Relaxed point defects in Cd5TeSe4 (P3m1)

Each is one defect in a periodic cell, named by the atoms that it adds and removes. Nearby atoms may have rearranged, and its site needn't be the most stable one. Unless it was free, the lattice is the bulk crystal's, which may come from another functional.

One interstitial Ag atom (AgCd40Se32Te8), relaxed in r2SCAN+rVV10 with the lattice free:
81
Lattice="4.3829 7.5915 0 4.3829 -7.5915 0 0 0 -35.8028" pbc="T T T"
Cd 2.192 -3.797 -35.795
Cd 6.575 -3.759 -35.724
Cd 4.416 -0.02 -35.724
Cd 8.734 -0.02 -35.724
Se 4.375 -5.057 -34.945
Se 2.192 -1.276 -34.944
Se 6.575 -1.266 -34.898
Se 4.392 2.535 -34.944
Cd 4.381 -5.06 -32.259
Cd 2.192 -1.27 -32.259
Cd 4.387 2.531 -32.259
Cd 6.575 -1.266 -32.205
Se 2.192 -3.797 -31.463
Se 0.008 0.003 -31.461
Se 4.376 0.003 -31.461
Se 2.192 3.786 -31.461
Cd 2.192 -3.797 -28.788
Cd 0.004 0.001 -28.785
Cd 4.38 0.001 -28.785
Cd 2.192 3.791 -28.785
Se 4.383 -5.061 -27.988
Se 2.192 -1.268 -27.988
Se 6.575 -1.266 -27.998
Se 4.385 2.53 -27.988
Cd 4.383 -5.062 -25.321
Cd 2.192 -1.267 -25.321
Cd 6.575 -1.266 -25.331
Cd 4.384 2.53 -25.321
Se 2.192 -3.797 -24.514
Se 4.385 -0.002 -24.519
Se 2.192 3.796 -24.519
Se 4.383 7.59 -24.519
Cd 2.192 -3.797 -21.855
Cd 0 -0.001 -21.859
Cd 4.384 -0.001 -21.859
Cd 2.192 3.795 -21.859
Se 4.385 -5.062 -21.042
Se 2.192 -1.265 -21.042
Se 6.575 -1.266 -21.042
Se 4.383 2.529 -21.042
Cd 4.385 -5.063 -18.39
Cd 2.192 -1.265 -18.39
Cd 6.575 -1.266 -18.39
Cd 4.383 2.529 -18.39
Se 2.192 -3.797 -17.567
Se 0 -0.001 -17.562
Se 4.384 -0.001 -17.562
Se 2.192 3.795 -17.562
Cd 2.192 -3.797 -14.923
Cd 4.386 -0.002 -14.916
Cd 2.192 3.797 -14.916
Cd 4.382 7.589 -14.916
Se 4.383 -5.061 -14.085
Se 2.192 -1.267 -14.085
Se 6.575 -1.266 -14.074
Se 4.385 2.53 -14.085
Cd 4.379 -5.059 -11.461
Cd 2.192 -1.271 -11.461
Cd 4.388 2.532 -11.461
Cd 6.575 -1.266 -11.447
Te 2.192 -3.797 -10.308
Te 0.006 0.002 -10.32
Te 4.379 0.002 -10.32
Te 2.192 3.789 -10.32
Cd 2.192 -3.797 -7.499
Cd 0.023 0.012 -7.516
Cd 4.362 0.012 -7.516
Cd 2.192 3.769 -7.516
Se 6.575 -1.266 -6.721
Se 4.383 -5.062 -6.633
Se 2.192 -1.267 -6.633
Se 4.384 2.53 -6.633
Cd 6.575 -1.266 -4.131
Cd 4.366 -5.052 -4.016
Cd 2.192 -1.287 -4.016
Cd 4.402 2.54 -4.016
Te 2.192 -3.797 -2.826
Te 6.575 -3.766 -2.83
Te 4.411 -0.016 -2.83
Te 8.74 -0.016 -2.83
Ag 2.192 1.264 -1.434

One interstitial C atom (CCd40Se32Te8), relaxed in r2SCAN+rVV10 with the lattice free:
81
Lattice="-4.3431 -7.5463 0.0822 -8.7411 0.0318 0.096 0.3929 0.1611 -35.6098" pbc="T T T"
Cd -4.258 0.087 -35.536
Cd 0.064 -0.037 -35.408
Se -4.294 -5.005 -34.768
Se -8.673 -4.879 -34.787
Se -2.156 -1.347 -34.786
Se -6.396 -1.167 -34.611
Cd -4.207 -4.986 -32.115
Cd -8.598 -4.907 -32.128
Cd -2.087 -1.261 -32.133
Cd -6.377 -1.175 -31.98
Se 0.119 0.031 -31.356
Se -2.026 -3.754 -31.261
Se -4.184 0.132 -31.283
Se -6.386 -3.723 -31.247
Cd 0.153 0.06 -28.707
Cd -6.378 -3.702 -28.599
Cd -2.009 -3.722 -28.613
Cd -4.193 0.102 -28.635
Se -4.193 -4.969 -27.772
Se -6.381 -1.163 -27.801
Se -2.017 -1.189 -27.82
Se -8.552 -4.932 -27.705
Cd -6.344 -1.157 -25.151
Cd -1.973 -1.174 -25.173
Cd -4.148 -4.953 -25.125
Cd -8.511 -4.928 -25.059
Se 0.227 0.074 -24.37
Se -6.313 -3.667 -24.274
Se -1.952 -3.691 -24.322
Se -4.149 0.093 -24.323
Cd -1.932 -3.674 -21.675
Cd -4.129 0.107 -21.676
Cd -6.298 -3.658 -21.625
Cd -8.502 0.122 -21.627
Se -8.48 -4.912 -20.775
Se -4.108 -4.93 -20.816
Se -1.939 -1.15 -20.844
Se -6.309 -1.133 -20.805
Cd -4.059 -4.924 -18.17
Cd -6.269 -1.115 -18.16
Cd -1.901 -1.137 -18.193
Cd -8.442 -4.907 -18.128
Se -8.418 -7.415 -17.252
Se -10.608 -3.631 -17.268
Se -6.239 -3.645 -17.347
Se -12.783 -7.402 -17.206
Cd -6.221 -3.627 -14.712
Cd -12.763 -7.392 -14.553
Cd -8.414 -7.4 -14.598
Cd -10.581 -3.617 -14.621
Se -4.035 -4.881 -13.863
Se -1.871 -1.125 -13.904
Se -8.382 -4.864 -13.794
Se -6.238 -1.128 -13.819
Cd -1.874 -1.141 -11.268
Cd -8.269 -4.798 -11.16
Cd -4.027 -4.837 -11.238
Cd -6.216 -1.185 -11.174
Te -12.739 -7.361 -10.074
Te -8.376 -7.356 -10.108
Te -10.514 -3.621 -10.036
Te -6.111 -3.63 -9.865
Cd -8.437 -7.368 -7.315
Cd -12.711 -7.331 -7.293
Cd -10.384 -3.528 -7.232
Cd -6.116 -3.667 -6.949
Se -1.852 -1.018 -6.578
Se -6.236 -1.069 -6.469
Se -8.337 -4.911 -6.285
Se -3.778 -4.882 -6.302
C -3.469 -5.497 -4.457
Cd -11.132 -7.413 -4.086
Cd -2.486 -1.283 -4.045
Cd -8.506 -4.678 -3.591
Te -2.431 -3.985 -3.25
Cd -5.255 -5.826 -3.141
Te -8.744 -7.344 -2.657
Te -6.287 -3.349 -2.698
Te -8.889 -0.82 -2.428
Cd -2.576 -3.978 -0.263
Cd -6.861 -3.808 -0.013

One interstitial B atom (BCd40Se32Te8), relaxed in r2SCAN+rVV10 with the lattice free:
81
Lattice="4.3945 7.5983 -0.1056 4.3831 -7.5917 0 0.4303 0.2483 -35.4017" pbc="T T T"
Cd 8.954 0.161 -35.472
Cd 6.809 3.876 -35.472
Se 4.69 -4.885 -34.658
Se 2.38 -1.157 -34.667
Se 6.767 -1.12 -34.704
Se 4.606 2.623 -34.704
Cd 4.672 -4.895 -31.99
Cd 2.434 -1.126 -31.999
Cd 6.82 -1.11 -32.035
Cd 4.641 2.664 -32.035
Se 9.032 0.167 -31.292
Se 6.853 3.941 -31.292
Se 6.864 -3.63 -31.204
Se 4.632 0.143 -31.212
Cd 4.678 0.169 -28.552
Cd 9.073 0.18 -28.63
Cd 6.885 3.97 -28.63
Cd 6.884 -3.618 -28.544
Se 6.892 -1.077 -27.768
Se 4.706 2.71 -27.768
Se 4.694 -4.883 -27.722
Se 2.492 -1.093 -27.72
Cd 4.721 -4.867 -25.068
Cd 2.528 -1.072 -25.065
Cd 6.921 -1.063 -25.114
Cd 4.732 2.728 -25.114
Se 4.732 0.2 -24.281
Se 2.543 3.998 -24.287
Se 2.54 -3.598 -24.225
Se 0.347 0.201 -24.225
Cd 2.574 -3.578 -21.576
Cd 0.38 0.221 -21.576
Cd 4.769 0.222 -21.632
Cd 2.575 4.016 -21.639
Se 4.779 -4.834 -20.763
Se 2.586 -1.039 -20.772
Se 6.974 -1.038 -20.826
Se 4.78 2.762 -20.826
Cd 7.007 -1.03 -18.183
Cd 4.804 2.785 -18.183
Cd 4.809 -4.816 -18.118
Cd 2.616 -1.021 -18.129
Se 2.617 -3.547 -17.277
Se 0.429 0.243 -17.277
Se 4.823 0.253 -17.34
Se 2.626 4.046 -17.3
Cd 4.854 0.271 -14.711
Cd 2.659 4.065 -14.655
Cd 2.638 -3.542 -14.641
Cd 0.444 0.258 -14.641
Se 4.841 -4.798 -13.824
Se 2.67 -0.99 -13.829
Se 7.044 -0.981 -13.839
Se 4.865 2.794 -13.839
Cd 4.844 -4.796 -11.211
Cd 7.199 -0.98 -11.224
Cd 2.853 -0.884 -11.238
Cd 4.943 2.927 -11.224
Te 2.683 4.079 -10.143
Te 2.755 -3.408 -9.986
Te 0.618 0.293 -9.986
Te 5.029 0.372 -9.997
B 4.641 0.148 -7.724
Cd 2.757 -0.94 -7.454
Cd 8.492 0.25 -7.389
Cd 6.655 3.432 -7.389
Cd 2.506 3.976 -7.324
Se 6.184 -0.918 -6.865
Se 4.489 2.018 -6.865
Se 4.632 -4.919 -6.462
Se 5.162 5.51 -6.396
Cd 6.205 -1.204 -4.174
Cd 4.252 2.178 -4.174
Cd 4.411 -5.046 -3.813
Cd 1.583 -1.618 -3.786
Te 3.893 -0.284 -2.986
Te 2.295 3.855 -3.031
Te 8.382 0.006 -2.908
Te 6.389 3.458 -2.908
Cd 6.436 -3.877 -0.172
Cd 4.129 -0.147 -0.127

One interstitial H atom (Cd40HSe32Te8), relaxed in r2SCAN+rVV10 with the lattice free:
81
Lattice="4.3977 7.617 0 4.3977 -7.617 0 0 0 -35.6448" pbc="T T T"
Cd 2.348 3.883 -35.631
Cd 6.452 3.883 -35.631
Cd 4.4 7.437 -35.631
Se 4.4 -5.088 -35.004
Se 2.246 -1.254 -34.773
Se 6.555 -1.254 -34.773
Se 4.4 2.478 -34.773
Cd 2.246 -1.254 -32.115
Cd 6.555 -1.254 -32.115
Cd 4.4 2.478 -32.115
Cd 4.4 -5.088 -31.395
Se 4.4 -0.01 -31.257
Se 2.253 3.828 -31.324
Se 6.548 3.828 -31.324
Se 4.4 7.548 -31.324
Cd 4.4 -0.01 -28.584
Cd 2.244 3.823 -28.623
Cd 6.556 3.823 -28.623
Cd 4.4 7.557 -28.623
Se 4.4 -5.088 -27.936
Se 2.204 -1.278 -27.819
Se 6.596 -1.278 -27.819
Se 4.4 2.525 -27.819
Cd 4.4 -5.088 -25.235
Cd 2.2 -1.281 -25.146
Cd 6.601 -1.281 -25.146
Cd 4.4 2.531 -25.146
Se 2.215 -3.827 -24.394
Se 0.003 0.006 -24.394
Se 4.4 -0.01 -24.375
Se 2.188 3.79 -24.394
Cd 2.209 -3.823 -21.723
Cd 0.003 -0.002 -21.723
Cd 4.4 -0.01 -21.708
Cd 2.194 3.794 -21.723
Se 4.4 -5.088 -20.915
Se 2.197 -1.282 -20.932
Se 6.603 -1.282 -20.932
Se 4.4 2.533 -20.932
Cd 4.4 -5.088 -18.255
Cd 2.2 -1.28 -18.271
Cd 6.6 -1.28 -18.271
Cd 4.4 2.53 -18.271
Se 4.4 -0.01 -17.467
Se 2.203 3.799 -17.461
Se 6.597 3.799 -17.461
Se 4.4 7.604 -17.461
Cd 4.4 -0.01 -14.813
Cd 2.204 3.8 -14.807
Cd 6.597 3.8 -14.807
Cd 4.4 7.604 -14.807
Se 4.4 -5.088 -14.002
Se 2.203 -1.279 -13.994
Se 6.598 -1.279 -13.994
Se 4.4 2.527 -13.994
Cd 4.4 -5.088 -11.371
Cd 2.203 -1.279 -11.361
Cd 6.598 -1.279 -11.361
Cd 4.4 2.527 -11.361
Te 4.4 -0.01 -10.237
Te 2.199 3.797 -10.243
Te 6.602 3.797 -10.243
Te 4.4 7.609 -10.243
Cd 2.205 -3.821 -7.43
Cd 0.003 -0.006 -7.43
Cd 4.4 -0.01 -7.421
Cd 2.198 3.796 -7.43
Se 4.4 -5.088 -6.569
Se 2.198 -1.282 -6.599
Se 6.603 -1.282 -6.599
Se 4.4 2.533 -6.599
Cd 4.4 -5.088 -3.95
Cd 2.186 -1.289 -3.981
Cd 6.615 -1.289 -3.981
Cd 4.4 2.547 -3.981
Te 4.4 -0.01 -2.888
Te 2.21 3.803 -2.808
Te 6.59 3.803 -2.808
Te 4.4 7.596 -2.808
H 4.4 -5.088 -0.836
Cd 4.4 -0.01 -0.103

One interstitial N atom (Cd40NSe32Te8, net moment 1 μB), relaxed in r2SCAN+rVV10 with the lattice free:
81
Lattice="4.3536 7.5185 0.0487 4.3536 -7.5185 -0.0487 -0.0002 -0.2305 -36.0549" pbc="T T T"
Cd 4.354 -7.182 -35.564
Se 4.354 2.412 -35.247
Se 4.354 -4.681 -35.086
Se 2.171 -1.272 -35.1
Se 6.538 -1.272 -35.1
Cd 4.354 2.432 -32.599
Cd 2.204 -1.332 -32.457
Cd 6.505 -1.332 -32.457
Cd 4.354 -4.969 -32.44
Se 4.354 -7.542 -31.744
Se 2.118 -3.833 -31.63
Se 6.591 -3.833 -31.63
Se 4.354 -0.04 -31.626
Cd 4.354 -7.56 -29.089
Cd 2.156 -3.819 -28.982
Cd 6.553 -3.819 -28.982
Cd 4.354 -0.053 -28.978
Se 4.354 -5.067 -28.182
Se 2.165 -1.303 -28.158
Se 6.543 -1.303 -28.158
Se 4.354 2.434 -28.077
Cd 4.354 -5.093 -25.532
Cd 2.171 -1.328 -25.508
Cd 6.537 -1.328 -25.508
Cd 4.354 2.422 -25.431
Se 4.354 -7.603 -24.688
Se 2.184 -3.841 -24.663
Se 6.525 -3.841 -24.663
Se 4.354 -0.101 -24.636
Cd 4.354 -7.616 -22.04
Cd 2.181 -3.856 -22.013
Cd 6.527 -3.856 -22.013
Cd 4.354 -0.105 -21.988
Se 4.354 -5.115 -21.17
Se 2.175 -1.353 -21.145
Se 6.534 -1.353 -21.145
Se 4.354 2.404 -21.133
Cd 4.354 -5.141 -18.521
Cd 2.175 -1.373 -18.497
Cd 6.534 -1.373 -18.497
Cd 4.354 2.381 -18.484
Se 4.354 -0.131 -17.642
Se 2.179 3.627 -17.626
Se 6.53 3.627 -17.626
Se 4.354 7.385 -17.579
Cd 4.354 -0.146 -14.993
Cd 2.177 3.617 -14.979
Cd 6.532 3.617 -14.979
Cd 4.354 7.369 -14.925
Se 4.354 -5.154 -14.185
Se 2.183 -1.405 -14.144
Se 6.526 -1.405 -14.145
Se 4.354 2.363 -14.139
Cd 4.354 -5.164 -11.552
Cd 2.195 -1.441 -11.506
Cd 6.514 -1.441 -11.506
Cd 4.354 2.352 -11.509
Te 4.354 -0.16 -10.36
Te 4.354 7.339 -10.364
Te 2.179 3.565 -10.31
Te 6.53 3.565 -10.31
Cd 4.354 7.35 -7.557
Cd 4.354 -0.116 -7.539
Cd 2.178 3.524 -7.483
Cd 6.531 3.524 -7.483
Se 2.183 -1.441 -6.788
Se 6.525 -1.441 -6.788
Se 4.354 -5.236 -6.668
Se 4.354 2.334 -6.538
Cd 2.018 -1.415 -4.181
Cd 6.691 -1.415 -4.182
Cd 4.354 -5.698 -4.021
Cd 4.354 2.322 -3.84
N 4.354 7.137 -3.704
Te 2.315 -3.994 -2.953
Te 6.394 -3.994 -2.953
Te 4.354 -0.299 -2.912
Te 4.354 6.582 -1.752
Cd 2.089 -3.501 -0.163
Cd 6.62 -3.501 -0.163
Cd 4.354 0.107 -0.089

One interstitial Mg atom (Cd40MgSe32Te8), relaxed in r2SCAN+rVV10 with the lattice free:
81
Lattice="4.3782 7.5832 0 4.3782 -7.5832 0 0 0 -35.8583" pbc="T T T"
Cd 4.379 -7.527 -35.699
Cd 2.197 -3.747 -35.696
Cd 6.561 -3.747 -35.696
Cd 4.379 0.048 -35.728
Se 4.379 -5.007 -34.85
Se 2.226 -1.195 -34.845
Se 6.532 -1.195 -34.845
Se 4.379 2.535 -34.845
Mg 4.379 -5.007 -32.241
Cd 2.201 -1.209 -32.183
Cd 6.557 -1.209 -32.183
Cd 4.379 2.564 -32.183
Se 4.379 -7.479 -31.448
Se 2.238 -3.771 -31.448
Se 6.52 -3.771 -31.448
Se 4.379 0.048 -31.346
Cd 4.379 -7.524 -28.784
Cd 2.2 -3.749 -28.784
Cd 6.558 -3.749 -28.784
Cd 4.379 0.048 -28.698
Se 4.379 -5.007 -27.934
Se 2.174 -1.224 -27.948
Se 6.584 -1.224 -27.948
Se 4.379 2.594 -27.948
Cd 4.379 -5.007 -25.279
Cd 2.184 -1.219 -25.292
Cd 6.574 -1.219 -25.292
Cd 4.379 2.583 -25.292
Se 4.379 -7.535 -24.465
Se 2.19 -3.743 -24.465
Se 6.568 -3.743 -24.465
Se 4.379 0.048 -24.482
Cd 4.379 -7.537 -21.813
Cd 2.189 -3.742 -21.813
Cd 6.57 -3.742 -21.813
Cd 4.379 0.048 -21.826
Se 4.379 -5.007 -20.993
Se 2.191 -1.215 -20.992
Se 6.567 -1.215 -20.992
Se 4.379 2.574 -20.992
Cd 4.379 -5.007 -18.345
Cd 2.186 -1.218 -18.341
Cd 6.572 -1.218 -18.341
Cd 4.379 2.581 -18.341
Se 4.379 -7.532 -17.508
Se 2.192 -3.744 -17.508
Se 6.566 -3.744 -17.508
Se 4.379 0.048 -17.531
Cd 4.379 -7.522 -14.859
Cd 2.201 -3.75 -14.859
Cd 6.557 -3.75 -14.859
Cd 4.379 0.048 -14.891
Se 4.379 -5.007 -13.99
Se 2.195 -1.213 -14.049
Se 6.563 -1.213 -14.049
Se 4.379 2.57 -14.049
Cd 2.21 -1.204 -11.425
Cd 6.548 -1.204 -11.425
Cd 4.379 2.552 -11.425
Cd 4.379 -5.007 -11.342
Te 4.379 -7.566 -10.287
Te 2.163 -3.728 -10.287
Te 6.595 -3.728 -10.287
Te 4.379 0.048 -10.227
Cd 2.262 3.882 -7.476
Cd 6.496 3.882 -7.476
Cd 4.379 7.548 -7.476
Cd 4.379 0.048 -7.404
Se 4.379 -5.007 -6.921
Se 2.19 -1.215 -6.523
Se 6.568 -1.215 -6.523
Se 4.379 2.576 -6.523
Cd 4.379 -5.007 -4.362
Cd 2.183 -1.22 -3.869
Cd 6.575 -1.22 -3.869
Cd 4.379 2.584 -3.869
Te 4.379 -7.366 -2.819
Te 2.336 -3.828 -2.819
Te 6.422 -3.828 -2.819
Te 4.379 0.048 -2.717
Cd 4.379 5.104 -1.395
